Relaxed structures from a DFT study of SiBrN(CH3)2 adsorbed on Si-terminated TaSi2(10-12)

They can include metastable forms and reference structures, such as a clean host or a free molecule. Learned potentials proposed many of the starting structures, and made any amorphous part.

A slab (BrC2H6NSi61Ta27), relaxed in rev-vdW-DF2 with the first 45 atoms held:
98
Lattice="14.3049 0 0 -4.6427 10.6756 0 0 0 25" pbc="T T F"
Si 10.787 1.638 6
Si 6.519 2.264 6.038
Si -0.298 5.197 6
Si 9.74 5.822 6.038
Si 2.923 8.755 6
Si -1.344 9.381 6.038
Si 13.721 0.529 6.488
Si 2.636 4.087 6.488
Si 5.857 7.646 6.488
Ta 8.317 0.564 6.88
Si 4.068 1.101 6.86
Ta 11.538 4.123 6.88
Si 7.289 4.66 6.86
Ta 0.454 7.681 6.88
Si 10.509 8.218 6.86
Ta 0.257 3.004 7.31
Ta 3.478 6.563 7.31
Ta 6.698 10.121 7.31
Ta 1.67 0.107 7.74
Ta 4.891 3.665 7.74
Ta 8.112 7.224 7.74
Si 9.069 3.049 7.759
Si -2.015 6.607 7.759
Si 1.205 10.166 7.759
Si 12.182 1.921 8.132
Si 1.098 5.48 8.132
Si 4.319 9.038 8.132
Si 6.761 2.045 8.581
Si 2.493 2.671 8.62
Si 9.981 5.604 8.581
Si 5.714 6.229 8.62
Si -1.103 9.162 8.581
Si 8.935 9.788 8.62
Si 9.695 0.936 9.069
Si -1.389 4.494 9.069
Si 1.831 8.053 9.069
Si 0.042 1.508 9.442
Si 3.263 5.067 9.442
Si 6.483 8.625 9.442
Ta 4.291 0.971 9.461
Ta 7.512 4.53 9.461
Ta 10.733 8.088 9.461
Ta 10.536 3.411 9.891
Ta -0.548 6.97 9.891
Ta 2.672 10.528 9.891
Ta 11.954 0.518 10.299
Si 5.04 3.439 10.307
Ta 0.864 4.071 10.298
Si 8.275 7.018 10.337
Ta 4.076 7.63 10.285
Si -2.811 10.557 10.317
Si 8.184 2.317 10.688
Si 11.417 5.866 10.682
Si 0.319 9.439 10.694
Si 12.773 3.082 11.173
Si 1.692 6.637 11.171
Si 9.147 9.562 11.205
Si 4.915 10.186 11.155
Si 2.697 2.454 11.273
Si 5.886 6.021 11.274
Si 5.647 1.348 11.711
Si 8.901 4.888 11.684
Si -2.18 8.447 11.698
Ta 0.264 1.406 12.024
Ta 3.503 4.957 12.023
Ta 6.72 8.534 12.088
Si 10.387 1.93 12.206
Si -0.675 5.477 12.211
Si 2.53 9.053 12.206
Ta 3.332 0.221 12.395
Ta 6.546 3.768 12.373
Ta 9.792 7.348 12.418
Ta 7.91 0.914 12.832
Ta 11.132 4.476 12.837
Ta 0.056 8.032 12.845
Si 12.168 0.33 12.919
Si 1.122 3.82 12.943
Si 4.288 7.414 12.903
Si 4.176 2.659 13.244
Si -3.668 9.809 13.158
Si 7.407 6.154 13.278
Si 12.76 2.66 13.59
Si 8.847 3.314 13.611
Si 1.689 6.204 13.576
Si -2.187 6.865 13.62
Si 4.968 9.844 13.578
Si 1.008 10.432 13.628
Si 8.178 8.315 14.245
N 7.537 6.731 15.13
H 5.521 7.395 15.294
H 9.491 5.972 15.478
C 6.255 6.816 15.869
H 5.86 5.802 16.04
C 8.524 6.032 15.991
Br 8.367 9.69 16.093
H 8.169 5.014 16.216
H 6.428 7.313 16.835
H 8.635 6.599 16.929

A slab (BrC2H6NSi61Ta27), relaxed in rev-vdW-DF2 with the first 45 atoms held:
98
Lattice="14.3049 0 0 -4.6427 10.6756 0 0 0 25" pbc="T T F"
Si 10.787 1.638 6
Si 6.519 2.264 6.038
Si -0.298 5.197 6
Si 9.74 5.822 6.038
Si 2.923 8.755 6
Si -1.344 9.381 6.038
Si 13.721 0.529 6.488
Si 2.636 4.087 6.488
Si 5.857 7.646 6.488
Ta 8.317 0.564 6.88
Si 4.068 1.101 6.86
Ta 11.538 4.123 6.88
Si 7.289 4.66 6.86
Ta 0.454 7.681 6.88
Si 10.509 8.218 6.86
Ta 0.257 3.004 7.31
Ta 3.478 6.563 7.31
Ta 6.698 10.121 7.31
Ta 1.67 0.107 7.74
Ta 4.891 3.665 7.74
Ta 8.112 7.224 7.74
Si 9.069 3.049 7.759
Si -2.015 6.607 7.759
Si 1.205 10.166 7.759
Si 12.182 1.921 8.132
Si 1.098 5.48 8.132
Si 4.319 9.038 8.132
Si 6.761 2.045 8.581
Si 2.493 2.671 8.62
Si 9.981 5.604 8.581
Si 5.714 6.229 8.62
Si -1.103 9.162 8.581
Si 8.935 9.788 8.62
Si 9.695 0.936 9.069
Si -1.389 4.494 9.069
Si 1.831 8.053 9.069
Si 0.042 1.508 9.442
Si 3.263 5.067 9.442
Si 6.483 8.625 9.442
Ta 4.291 0.971 9.461
Ta 7.512 4.53 9.461
Ta 10.733 8.088 9.461
Ta 10.536 3.411 9.891
Ta -0.548 6.97 9.891
Ta 2.672 10.528 9.891
Ta 11.948 0.507 10.289
Si 5.034 3.445 10.305
Ta 0.863 4.074 10.303
Si 8.274 7.011 10.312
Ta 4.096 7.625 10.308
Si -2.817 10.562 10.312
Si 8.191 2.329 10.694
Si 11.401 5.875 10.69
Si 0.317 9.441 10.695
Si 2.695 2.453 11.242
Si 12.781 3.082 11.174
Si 1.689 6.646 11.175
Si 4.903 10.199 11.17
Si 5.941 6.008 11.312
Si 9.149 9.581 11.256
Si 5.641 1.345 11.709
Si -2.207 8.486 11.716
Si 8.824 4.936 11.807
Ta 0.287 1.41 12.028
Ta 3.497 4.974 12.019
Ta 6.721 8.557 12.008
Si 10.424 1.913 12.187
Si -0.672 5.479 12.211
Si 2.533 9.039 12.211
Ta 3.327 0.23 12.387
Ta 6.524 3.726 12.396
Ta 9.791 7.353 12.378
Ta 7.917 0.918 12.828
Ta 11.137 4.477 12.827
Ta 0.055 8.04 12.844
Si 12.21 0.27 12.927
Si 1.133 3.826 12.948
Si 4.332 7.394 12.957
Si 4.108 2.667 13.245
Si 7.432 6.44 13.331
Si -3.715 9.783 13.251
Si 12.757 2.649 13.58
Si 1.669 6.196 13.58
Si -2.198 6.859 13.605
Si 4.897 9.77 13.586
Si 1.019 10.433 13.627
Si 8.856 3.276 13.705
Si 6.712 4.71 14.743
N 8.254 3.991 15.518
H 9.441 5.749 15.57
H 7.259 2.14 15.869
C 9.182 4.907 16.223
C 7.946 2.823 16.39
H 10.103 4.363 16.485
Br 5.37 5.287 16.479
H 8.878 2.285 16.621
H 8.704 5.285 17.14
H 7.477 3.172 17.322

A slab (BrC2H6NSi61Ta27), relaxed in rev-vdW-DF2 with the first 45 atoms held:
98
Lattice="14.3049 0 0 -4.6427 10.6756 0 0 0 25" pbc="T T F"
Si 10.787 1.638 6
Si 6.519 2.264 6.038
Si -0.298 5.197 6
Si 9.74 5.822 6.038
Si 2.923 8.755 6
Si -1.344 9.381 6.038
Si 13.721 0.529 6.488
Si 2.636 4.087 6.488
Si 5.857 7.646 6.488
Ta 8.317 0.564 6.88
Si 4.068 1.101 6.86
Ta 11.538 4.123 6.88
Si 7.289 4.66 6.86
Ta 0.454 7.681 6.88
Si 10.509 8.218 6.86
Ta 0.257 3.004 7.31
Ta 3.478 6.563 7.31
Ta 6.698 10.121 7.31
Ta 1.67 0.107 7.74
Ta 4.891 3.665 7.74
Ta 8.112 7.224 7.74
Si 9.069 3.049 7.759
Si -2.015 6.607 7.759
Si 1.205 10.166 7.759
Si 12.182 1.921 8.132
Si 1.098 5.48 8.132
Si 4.319 9.038 8.132
Si 6.761 2.045 8.581
Si 2.493 2.671 8.62
Si 9.981 5.604 8.581
Si 5.714 6.229 8.62
Si -1.103 9.162 8.581
Si 8.935 9.788 8.62
Si 9.695 0.936 9.069
Si -1.389 4.494 9.069
Si 1.831 8.053 9.069
Si 0.042 1.508 9.442
Si 3.263 5.067 9.442
Si 6.483 8.625 9.442
Ta 4.291 0.971 9.461
Ta 7.512 4.53 9.461
Ta 10.733 8.088 9.461
Ta 10.536 3.411 9.891
Ta -0.548 6.97 9.891
Ta 2.672 10.528 9.891
Ta 11.947 0.509 10.298
Si 5.046 3.445 10.317
Ta 0.871 4.068 10.298
Si 8.269 7.001 10.325
Ta 4.083 7.635 10.3
Si -2.814 10.555 10.313
Si 8.177 2.326 10.703
Si 11.395 5.878 10.716
Si 0.314 9.44 10.69
Si 12.79 3.061 11.158
Si 5.916 6.02 11.244
Si 1.694 6.64 11.178
Si 9.143 9.57 11.235
Si 4.909 10.194 11.172
Si 2.712 2.457 11.256
Si 5.645 1.367 11.726
Si 8.879 4.917 11.663
Si -2.228 8.482 11.717
Ta 0.295 1.404 12.021
Ta 3.505 4.968 12.027
Ta 6.721 8.525 12.018
Si 10.424 1.887 12.21
Si -0.673 5.466 12.203
Si 2.541 9.042 12.216
Ta 3.321 0.227 12.397
Ta 6.543 3.807 12.407
Ta 9.738 7.343 12.476
Ta 7.914 0.901 12.845
Ta 11.131 4.446 12.841
Ta 0.057 8.043 12.826
Si 12.236 0.227 12.943
Si 1.13 3.835 12.937
Si 4.338 7.377 12.943
Si 7.383 6.246 13.239
Si -3.736 9.811 13.224
Si 4.135 2.671 13.254
Si 8.854 3.272 13.542
Si 12.785 2.63 13.556
Si 1.68 6.214 13.587
Si 4.895 9.749 13.577
Si 1.008 10.42 13.623
Si -2.157 6.869 13.687
Si 10.055 5.92 14.705
N -2.718 6.723 15.542
H -1.691 4.88 15.778
H -3.596 8.642 15.751
C -1.849 5.814 16.332
C -2.917 7.978 16.302
H -1.949 8.484 16.442
H -0.878 6.302 16.514
Br 8.786 5.548 16.595
H -2.335 5.59 17.294
H -3.358 7.74 17.282

A slab (BrC2H6NSi61Ta27), relaxed in rev-vdW-DF2 with the first 45 atoms held:
98
Lattice="14.3049 0 0 -4.6427 10.6756 0 0 0 25" pbc="T T F"
Si 10.787 1.638 6
Si 6.519 2.264 6.038
Si -0.298 5.197 6
Si 9.74 5.822 6.038
Si 2.923 8.755 6
Si -1.344 9.381 6.038
Si 13.721 0.529 6.488
Si 2.636 4.087 6.488
Si 5.857 7.646 6.488
Ta 8.317 0.564 6.88
Si 4.068 1.101 6.86
Ta 11.538 4.123 6.88
Si 7.289 4.66 6.86
Ta 0.454 7.681 6.88
Si 10.509 8.218 6.86
Ta 0.257 3.004 7.31
Ta 3.478 6.563 7.31
Ta 6.698 10.121 7.31
Ta 1.67 0.107 7.74
Ta 4.891 3.665 7.74
Ta 8.112 7.224 7.74
Si 9.069 3.049 7.759
Si -2.015 6.607 7.759
Si 1.205 10.166 7.759
Si 12.182 1.921 8.132
Si 1.098 5.48 8.132
Si 4.319 9.038 8.132
Si 6.761 2.045 8.581
Si 2.493 2.671 8.62
Si 9.981 5.604 8.581
Si 5.714 6.229 8.62
Si -1.103 9.162 8.581
Si 8.935 9.788 8.62
Si 9.695 0.936 9.069
Si -1.389 4.494 9.069
Si 1.831 8.053 9.069
Si 0.042 1.508 9.442
Si 3.263 5.067 9.442
Si 6.483 8.625 9.442
Ta 4.291 0.971 9.461
Ta 7.512 4.53 9.461
Ta 10.733 8.088 9.461
Ta 10.536 3.411 9.891
Ta -0.548 6.97 9.891
Ta 2.672 10.528 9.891
Ta 11.958 0.509 10.3
Si 5.044 3.438 10.306
Ta 0.866 4.057 10.285
Si 8.285 7.003 10.328
Ta 4.08 7.632 10.298
Si -2.813 10.568 10.306
Si 8.177 2.327 10.69
Si 11.381 5.886 10.702
Si 0.314 9.439 10.685
Si 2.707 2.458 11.247
Si 12.769 3.076 11.166
Si 5.904 5.996 11.202
Si 1.701 6.632 11.165
Si 4.909 10.201 11.169
Si 9.136 9.556 11.33
Si 5.66 1.362 11.709
Si 8.857 4.925 11.735
Si -2.254 8.468 11.753
Ta 0.283 1.434 12.008
Ta 3.506 4.957 12.027
Ta 6.708 8.519 12.011
Si 10.378 1.919 12.192
Si -0.641 5.455 12.179
Si 2.542 9.032 12.198
Ta 3.353 0.23 12.359
Ta 6.541 3.779 12.374
Ta 9.692 7.324 12.522
Ta 7.912 0.911 12.83
Ta 11.138 4.457 12.818
Ta 0.058 8.028 12.811
Si 12.147 0.282 12.929
Si 1.141 3.807 12.931
Si 4.354 7.37 12.942
Si 4.151 2.659 13.239
Si 7.232 6.211 13.208
Si -3.598 9.973 13.276
Si 12.769 2.643 13.577
Si 8.879 3.296 13.617
Si 1.675 6.196 13.563
Si -2.198 6.813 13.624
Si 4.86 9.731 13.575
Si 1.009 10.412 13.605
Si -3.307 8.407 14.957
N 9.401 7.612 15.13
H 8.324 9.447 15.099
H 7.35 8.014 15.516
H 10.216 5.704 15.619
C 8.333 8.495 15.646
H 8.448 5.835 15.795
C 9.402 6.368 15.935
H 8.495 8.697 16.719
H 9.522 6.611 17.005
Br -2.552 9.014 17.011

A slab (BrC2H6NSi61Ta27), relaxed in rev-vdW-DF2 with the first 45 atoms held:
98
Lattice="14.3049 0 0 -4.6427 10.6756 0 0 0 25" pbc="T T F"
Si 10.787 1.638 6
Si 6.519 2.264 6.038
Si -0.298 5.197 6
Si 9.74 5.822 6.038
Si 2.923 8.755 6
Si -1.344 9.381 6.038
Si 13.721 0.529 6.488
Si 2.636 4.087 6.488
Si 5.857 7.646 6.488
Ta 8.317 0.564 6.88
Si 4.068 1.101 6.86
Ta 11.538 4.123 6.88
Si 7.289 4.66 6.86
Ta 0.454 7.681 6.88
Si 10.509 8.218 6.86
Ta 0.257 3.004 7.31
Ta 3.478 6.563 7.31
Ta 6.698 10.121 7.31
Ta 1.67 0.107 7.74
Ta 4.891 3.665 7.74
Ta 8.112 7.224 7.74
Si 9.069 3.049 7.759
Si -2.015 6.607 7.759
Si 1.205 10.166 7.759
Si 12.182 1.921 8.132
Si 1.098 5.48 8.132
Si 4.319 9.038 8.132
Si 6.761 2.045 8.581
Si 2.493 2.671 8.62
Si 9.981 5.604 8.581
Si 5.714 6.229 8.62
Si -1.103 9.162 8.581
Si 8.935 9.788 8.62
Si 9.695 0.936 9.069
Si -1.389 4.494 9.069
Si 1.831 8.053 9.069
Si 0.042 1.508 9.442
Si 3.263 5.067 9.442
Si 6.483 8.625 9.442
Ta 4.291 0.971 9.461
Ta 7.512 4.53 9.461
Ta 10.733 8.088 9.461
Ta 10.536 3.411 9.891
Ta -0.548 6.97 9.891
Ta 2.672 10.528 9.891
Ta 11.949 0.516 10.295
Si 5.047 3.451 10.307
Ta 0.864 4.075 10.303
Si 8.265 7.002 10.307
Ta 4.083 7.63 10.31
Si -2.822 10.558 10.313
Si 8.182 2.338 10.683
Si 11.392 5.89 10.689
Si 0.307 9.422 10.753
Si 2.708 2.453 11.224
Si 12.781 3.078 11.167
Si 1.683 6.659 11.195
Si 9.14 9.577 11.241
Si 4.921 10.191 11.158
Si 5.927 6.019 11.253
Si 5.645 1.375 11.706
Si 8.862 4.926 11.713
Si -2.204 8.489 11.707
Ta 0.284 1.403 12.018
Ta 3.508 4.975 12.023
Ta 6.734 8.525 12.021
Si 10.421 1.919 12.198
Si -0.652 5.45 12.183
Si 2.554 9.024 12.212
Ta 6.543 3.793 12.392
Ta 9.761 7.355 12.383
Ta 3.303 0.244 12.455
Ta 7.957 0.945 12.803
Ta 11.128 4.451 12.819
Si 12.226 0.251 12.939
Si 1.158 3.763 12.95
Si 4.374 7.39 12.958
Ta 0.033 8.02 12.991
Si 4.124 2.714 13.22
Si 7.354 6.229 13.252
Si -3.738 9.789 13.255
Si -2.258 6.779 13.493
Si 12.736 2.617 13.57
Si 8.876 3.313 13.607
Si 1.67 6.13 13.574
Si 4.939 9.793 13.56
Si 1.155 10.52 13.587
Si -0.793 10.26 14.866
N -0.264 8.584 15.377
H 1.838 8.96 15.587
H -2.295 8.044 15.802
C 1.01 8.511 16.149
H -1.071 6.813 16.246
C -1.285 7.892 16.211
H 1.247 7.451 16.334
Br 3.479 0.709 16.813
H 0.903 9.036 17.114
H -1.264 8.298 17.236
